Relaxed structures from a DFT study of gaseous Hf(SH); name: (sulfanyl)hafnium

They can include metastable forms and fragments. An ion may have rearranged or come apart. Learned potentials proposed many of the starting structures.

The neutral form of Hf(SH) (1 H, 1 Hf and 1 S atoms, doublet), relaxed in ωB97X-D3(BJ):
3
pbc="F F F"
Hf 0.526 -1.058 1.152
S -0.823 0.245 -0.326
H 0.297 0.814 -0.826

The cation of Hf(SH) (1 H, 1 Hf and 1 S atoms, charge +1, singlet), relaxed in ωB97X-D3(BJ):
3
pbc="F F F"
Hf 0.499 -1.011 1.1
S -0.82 0.23 -0.304
H 0.321 0.781 -0.797

The anion of Hf(SH) (1 H, 1 Hf and 1 S atoms, charge -1, singlet), relaxed in ωB97X-D3(BJ):
3
pbc="F F F"
Hf 0.117 0.01 -0.679
S 0.064 1.763 0.718
H -0.181 -1.773 -0.039
